Relaxed point defects in MgSe (Fm-3m)

Each is one defect in a periodic cell, named by the atoms that it adds and removes. Nearby atoms may have rearranged, and its site needn't be the most stable one. Unless it was free, the lattice is the bulk crystal's, which may come from another functional.

As in place of one Se atom (AsMg27Se26, charge +1, atomic moments summing to 1.1 μB), relaxed in r2SCAN:
54
Lattice="-8.2086 0 8.2086 0 8.2086 8.2086 -8.2086 8.2086 0" pbc="T T T"
Mg -2.741 2.739 0.004
Mg -2.738 0.016 2.74
Mg -5.47 2.738 2.736
Se -2.751 2.738 2.73
Se -5.469 5.413 2.736
Mg -2.735 5.463 2.739
Se -8.175 8.228 2.728
Mg -5.454 8.024 2.753
Se -8.165 10.947 5.427
Mg -5.466 0.015 5.471
Mg -8.2 2.739 5.467
Se -5.476 2.738 5.459
Mg -2.751 2.738 5.458
Mg -10.929 5.483 5.487
Se -8.201 5.488 5.457
Mg -5.467 5.463 5.473
Se -2.729 5.458 5.475
Se -10.944 8.225 5.471
Mg -8.205 8.21 5.473
Se -5.459 8.207 5.458
Mg -2.715 8.197 5.492
Mg -5.388 10.927 5.547
Mg -5.553 2.759 8.132
Se -8.242 2.742 8.176
Se -10.957 5.488 8.214
Mg -8.226 5.489 8.187
Se -5.482 5.479 8.221
Mg -2.735 5.477 8.207
Se -13.685 8.226 8.24
Mg -10.943 8.21 8.208
Se -8.211 8.229 8.204
Mg -5.473 8.223 8.206
Se -2.739 8.198 8.222
Mg -0.011 8.204 8.193
Mg -8.19 10.949 8.221
Se -5.465 10.947 8.22
Se -8.205 13.67 8.209
Mg -5.474 13.671 8.208
Se -10.984 10.948 8.252
Mg -8.295 2.757 10.863
Se -8.192 5.475 10.933
Mg -5.487 5.661 10.927
Mg -8.204 8.223 10.94
Se -5.471 8.273 10.943
As -13.68 10.947 10.944
Se -8.189 10.947 10.95
Mg -8.202 13.67 10.939
Se -10.957 8.211 10.956
Mg -10.854 10.929 11.025
Se -10.974 13.667 10.951
Se -13.671 13.668 13.648
Mg -8.206 5.476 13.68
Se -8.193 8.198 13.674
Se -10.908 10.945 13.713

As in place of one Se atom (AsMg27Se26, charge +3), loosely relaxed in r2SCAN:
54
Lattice="-8.2086 0 8.2086 0 8.2086 8.2086 -8.2086 8.2086 0" pbc="T T T"
Mg -0.524 2.151 2.153
Se -2.819 2.737 2.717
Se -5.457 5.4 2.743
Se -8.205 8.02 2.718
Mg -2.78 5.43 2.751
Mg -5.437 7.937 2.762
Se -5.459 2.754 5.394
Mg -2.787 2.754 5.411
Se -5.461 8.311 5.388
Se -8.14 10.972 5.398
Mg -10.894 5.508 5.505
Se -8.174 5.462 5.46
Mg -5.45 5.502 5.496
Se -2.72 5.481 5.462
Mg -8.184 8.137 5.464
Se -10.901 8.239 5.468
Mg -13.641 8.274 5.515
Mg -5.431 2.773 7.929
Se -8.195 2.731 8.032
Mg -8.166 5.455 8.145
Mg -10.899 8.201 8.192
Se -8.147 8.199 8.223
Mg -5.421 8.213 8.203
Se -2.701 8.215 8.215
Se -10.892 10.937 8.193
Se -5.444 10.958 8.239
Se -8.177 13.647 8.22
Mg -10.914 13.686 8.204
Se -5.447 5.408 8.292
Mg -13.634 5.526 8.267
Se -10.879 5.477 8.252
Mg -8.128 10.944 8.292
Se -13.655 8.359 8.351
Se -10.89 8.2 10.939
Se -5.444 8.267 10.946
Mg -10.682 10.899 10.892
Mg -5.451 10.937 10.922
Se -8.122 10.958 10.948
Se -8.032 5.337 11.045
Mg -8.132 8.314 10.95
Se -10.994 13.566 10.956
Mg -8.209 13.615 10.95
Mg -10.981 16.299 10.966
Mg -5.351 5.731 11.071
As -15.082 11.443 11.579
Se -8.181 8.224 13.647
Mg -8.207 10.95 13.617
Se -10.975 10.96 13.567
Mg -10.921 8.214 13.684
Mg -16.41 13.791 13.796
Se -13.628 13.812 13.801
Mg -13.544 11.087 13.902
Mg -10.975 10.97 16.296
Mg -16.365 16.322 16.324

As in place of one Se atom (AsMg27Se26, charge +2, atomic moments summing to 0.5 μB), relaxed in r2SCAN:
54
Lattice="-8.2086 0 8.2086 0 8.2086 8.2086 -8.2086 8.2086 0" pbc="T T T"
Mg -2.738 2.737 0.001
Mg -5.477 2.737 2.742
Se -2.797 2.738 2.727
Se -5.475 5.427 2.738
Se -8.227 8.16 2.672
Mg -5.504 8.025 2.777
Se -7.82 10.945 5.078
Se -5.516 2.736 5.43
Mg -2.906 2.737 5.443
Mg -8.15 8.165 5.413
Se -2.676 5.389 5.461
Mg -10.902 5.51 5.484
Se -8.196 5.483 5.454
Mg -5.453 5.458 5.488
Se -5.411 8.144 5.503
Mg -13.662 8.218 5.485
Mg -2.691 8.169 5.485
Se -10.889 8.293 5.458
Mg -5.19 10.925 5.756
Mg -5.536 2.736 8.036
Se -8.23 2.738 8.129
Se -8.199 8.292 8.146
Se -8.196 13.597 8.149
Mg -13.676 5.495 8.23
Se -10.952 5.499 8.21
Mg -8.223 5.513 8.16
Mg -10.944 8.212 8.205
Mg -5.467 8.18 8.232
Se -2.74 8.182 8.212
Mg -0.013 8.171 8.162
Se -10.963 10.945 8.226
Mg -10.942 13.678 8.205
Se -5.485 5.398 8.273
Se -13.693 8.281 8.272
Se -5.465 10.943 8.269
Mg -8.179 10.945 8.375
Mg -8.491 2.757 10.66
Mg -10.97 5.5 10.938
Se -8.24 5.537 10.88
Mg -8.224 8.223 10.923
Mg -2.759 8.189 10.937
Se -5.475 8.254 10.947
Mg -8.22 13.672 10.922
Mg -5.516 5.656 10.974
Se -11.013 8.285 10.956
Mg -10.769 10.945 11.007
Se -8.167 10.945 10.986
Se -11.011 13.607 10.955
As -14.216 10.945 11.485
Mg -8.152 5.517 13.621
Se -8.194 8.198 13.666
Se -10.867 10.943 13.701
Mg -8.203 10.945 13.673
Se -13.621 13.731 13.7

As in place of one Se atom (AsMg64Se63, charge -1), relaxed in r2SCAN:
128
Lattice="-10.9448 0 10.9448 0 10.9448 10.9448 -10.9448 10.9448 0" pbc="T T T"
Mg -5.466 2.736 2.735
Se -2.723 2.735 2.738
Mg -8.208 5.479 2.736
Se -5.472 5.472 2.736
Mg -10.942 8.214 2.736
Se -8.209 8.222 2.736
Mg -13.676 10.947 2.736
Se -10.968 10.921 2.736
Mg -8.21 2.736 5.479
Se -5.473 2.736 5.472
Mg -10.946 5.473 5.474
Se -8.209 5.472 5.473
Mg -5.471 5.475 5.474
Se -2.737 5.474 5.474
Se -10.947 8.206 5.474
Mg -8.209 8.214 5.47
Se -5.471 8.208 5.474
Mg -16.416 10.942 5.474
Se -13.682 10.943 5.474
Se -8.208 10.921 5.496
Mg -10.937 10.951 5.465
Mg -13.676 13.681 5.47
Se -10.967 13.681 5.495
Mg -10.941 2.736 8.215
Se -8.207 2.736 8.222
Se -10.947 5.474 8.208
Mg -8.209 5.469 8.214
Se -5.471 5.474 8.208
Se -13.681 8.208 8.209
Mg -10.942 8.208 8.209
Se -8.208 8.208 8.209
Mg -5.476 8.209 8.209
Se -2.736 8.208 8.209
Mg -19.154 10.947 8.214
Se -16.416 10.943 8.208
Mg -13.681 10.948 8.209
Se -10.946 10.943 8.21
Mg -8.208 10.947 8.203
Se -5.47 10.943 8.209
Mg -16.419 13.681 8.214
Se -13.681 13.681 8.209
Mg -10.943 13.681 8.203
Se -8.21 13.681 8.196
Mg -5.476 13.681 8.203
Mg -13.681 16.414 8.209
Se -10.946 16.419 8.21
Mg -13.675 2.736 10.948
Se -10.969 2.736 10.921
Mg -16.415 5.473 10.943
Se -13.682 5.474 10.943
Se -8.208 5.495 10.922
Mg -19.153 8.214 10.948
Se -16.415 8.206 10.943
Mg -13.681 8.208 10.948
Se -10.946 8.208 10.943
Mg -8.208 8.203 10.948
Se -5.47 8.21 10.943
Se -19.154 10.922 10.922
Se -13.68 10.943 10.944
Mg -10.946 10.942 10.943
Se -8.209 10.944 10.945
Mg -5.471 10.943 10.943
Se -2.737 10.943 10.943
Se -16.395 13.681 10.923
Mg -13.686 13.681 10.947
Se -10.944 13.681 10.945
Mg -8.208 13.681 10.939
Se -5.471 13.681 10.944
Se -13.68 16.419 10.943
Mg -10.947 16.42 10.943
Se -8.209 16.417 10.945
Mg -13.681 19.153 10.948
Se -10.946 19.153 10.943
Mg -10.937 5.464 10.952
Mg -21.883 10.952 10.952
Mg -16.424 10.951 10.953
Mg -19.154 13.681 11.045
Mg -16.424 16.411 10.952
Mg -13.675 5.469 13.681
Se -10.968 5.495 13.681
Mg -16.42 8.214 13.681
Se -13.681 8.208 13.681
Mg -10.942 8.203 13.681
Se -8.208 8.195 13.681
Se -16.394 10.921 13.681
Mg -13.687 10.947 13.682
Se -10.945 10.944 13.681
Mg -8.209 10.938 13.681
Se -5.472 10.944 13.681
Mg -19.154 11.045 13.681
Mg -21.789 13.681 13.681
As -19.153 13.681 13.681
Mg -16.517 13.681 13.682
Se -13.694 13.681 13.68
Mg -10.951 13.681 13.682
Se -8.208 13.681 13.681
Mg -19.153 16.317 13.681
Se -16.394 16.44 13.681
Mg -13.686 16.414 13.681
Se -10.945 16.417 13.681
Mg -16.42 19.148 13.681
Se -13.681 19.153 13.681
Mg -19.153 13.681 16.317
Mg -13.681 8.208 16.414
Se -10.947 8.21 16.419
Se -13.68 10.943 16.42
Mg -10.947 10.943 16.419
Se -8.208 10.944 16.417
Mg -16.424 10.952 16.41
Se -16.393 13.681 16.442
Mg -13.687 13.681 16.414
Se -10.946 13.681 16.418
Mg -21.883 16.411 16.41
Se -19.154 16.44 16.44
Mg -16.424 16.409 16.41
Se -13.68 16.419 16.419
Mg -19.154 19.148 16.414
Se -16.416 19.153 16.419
Mg -13.681 19.153 16.414
Mg -19.153 16.414 19.148
Mg -13.681 10.948 19.154
Se -10.947 10.943 19.153
Se -13.681 13.681 19.154
Se -16.415 16.419 19.154
Mg -13.681 16.414 19.154
Mg -21.886 19.153 19.154
Se -19.153 19.153 19.153
Mg -16.42 19.153 19.153

As in place of one Se atom (AsMg64Se63, atomic moments summing to 0.6 μB), relaxed in r2SCAN:
128
Lattice="-10.9448 0 10.9448 0 10.9448 10.9448 -10.9448 10.9448 0" pbc="T T T"
Se -2.746 2.736 2.727
Mg -8.208 5.487 2.734
Se -5.473 5.473 2.734
Se -8.208 8.228 2.734
Mg -5.474 8.211 2.743
Se -10.962 10.939 2.721
Se -10.892 13.682 5.417
Mg -5.47 0.005 5.472
Mg -8.205 2.736 5.468
Se -5.475 2.736 5.469
Mg -2.733 2.736 5.452
Mg -10.942 5.481 5.469
Se -8.208 5.473 5.469
Mg -5.47 5.467 5.473
Se -2.729 5.461 5.47
Mg -13.674 8.213 5.469
Se -10.94 8.217 5.466
Mg -8.2 8.211 5.47
Se -5.463 8.197 5.479
Mg -10.928 10.947 5.456
Se -8.195 10.936 5.49
Mg -5.462 10.931 5.482
Se -13.674 10.956 5.47
Se -8.216 2.736 8.201
Mg -5.491 2.736 8.211
Mg -13.68 5.474 8.207
Se -10.949 5.478 8.199
Mg -8.213 5.477 8.204
Se -5.471 5.461 8.213
Mg -2.735 5.474 8.207
Mg -16.418 8.213 8.213
Se -13.68 8.214 8.206
Mg -10.941 8.213 8.201
Se -8.207 8.209 8.207
Mg -5.474 8.204 8.213
Se -2.735 8.202 8.206
Mg -13.68 10.943 8.206
Mg -8.203 10.941 8.21
Se -5.467 10.939 8.215
Mg -2.736 10.943 8.207
Se -16.416 10.956 8.213
Se -10.944 10.956 8.2
Se -13.68 13.681 8.206
Mg -10.924 13.681 8.203
Se -8.2 13.681 8.213
Mg -5.46 13.681 8.227
Se -10.944 16.406 8.2
Se -10.993 2.736 10.896
Mg -8.296 2.735 10.923
Mg -16.418 5.481 10.945
Se -13.689 5.478 10.939
Mg -10.954 5.486 10.933
Se -8.221 5.481 10.925
Se -16.421 8.217 10.948
Mg -13.686 8.213 10.945
Se -10.953 8.22 10.934
Mg -8.216 8.206 10.945
Se -5.476 8.2 10.948
Mg -2.742 8.204 10.944
Se -19.166 10.935 10.923
Mg -10.945 10.95 10.941
Se -8.207 10.944 10.944
Mg -5.474 10.936 10.945
Se -2.744 10.939 10.939
Mg -0.009 10.93 10.933
Se -13.686 10.956 10.943
Se -10.941 13.681 10.946
Mg -8.21 13.681 10.946
Se -5.475 13.681 10.946
Mg -2.756 13.681 10.931
Se -13.686 16.406 10.943
Mg -10.946 16.412 10.941
Se -8.207 16.418 10.944
Se -10.954 19.142 10.935
Mg -8.216 19.156 10.945
Mg -5.487 5.47 10.958
Mg -16.432 10.947 10.958
Se -16.469 13.681 10.997
Mg -13.683 13.681 10.961
Mg -10.98 2.737 13.593
Mg -13.685 5.477 13.674
Se -10.963 5.479 13.667
Se -13.68 8.208 13.679
Mg -10.942 8.207 13.671
Se -8.208 8.189 13.679
Se -16.398 10.938 13.693
Mg -13.675 10.94 13.684
Se -10.942 10.944 13.68
Mg -8.208 10.931 13.679
Se -5.473 10.944 13.678
Mg -2.741 10.941 13.674
Mg -19.152 10.995 13.679
As -19.154 13.681 13.681
Se -13.669 13.681 13.688
Mg -10.938 13.681 13.677
Se -8.208 13.681 13.679
Mg -5.478 13.681 13.682
Mg -19.154 16.367 13.681
Se -16.399 16.423 13.693
Mg -13.675 16.421 13.684
Se -10.942 16.418 13.68
Mg -16.419 19.151 13.688
Se -13.68 19.154 13.679
Mg -10.941 19.156 13.671
Mg -16.381 13.68 13.767
Mg -10.929 5.47 16.401
Mg -13.674 8.204 16.413
Se -10.94 8.2 16.411
Se -13.672 10.939 16.42
Mg -10.942 10.936 16.413
Se -8.208 10.944 16.414
Mg -19.065 13.682 16.437
Mg -13.659 13.681 16.428
Se -10.941 13.681 16.413
Se -19.14 16.427 16.436
Mg -16.406 16.431 16.427
Se -13.672 16.423 16.42
Mg -19.144 19.151 16.414
Se -16.407 19.165 16.424
Se -16.368 13.681 16.463
Mg -10.942 8.204 19.145
Se -10.949 10.939 19.144
Mg -8.213 10.941 19.148
Mg -10.955 13.681 19.132
Se -13.681 13.681 19.152
Mg -19.147 16.421 19.156
Se -16.412 16.423 19.16
Se -19.152 19.153 19.152
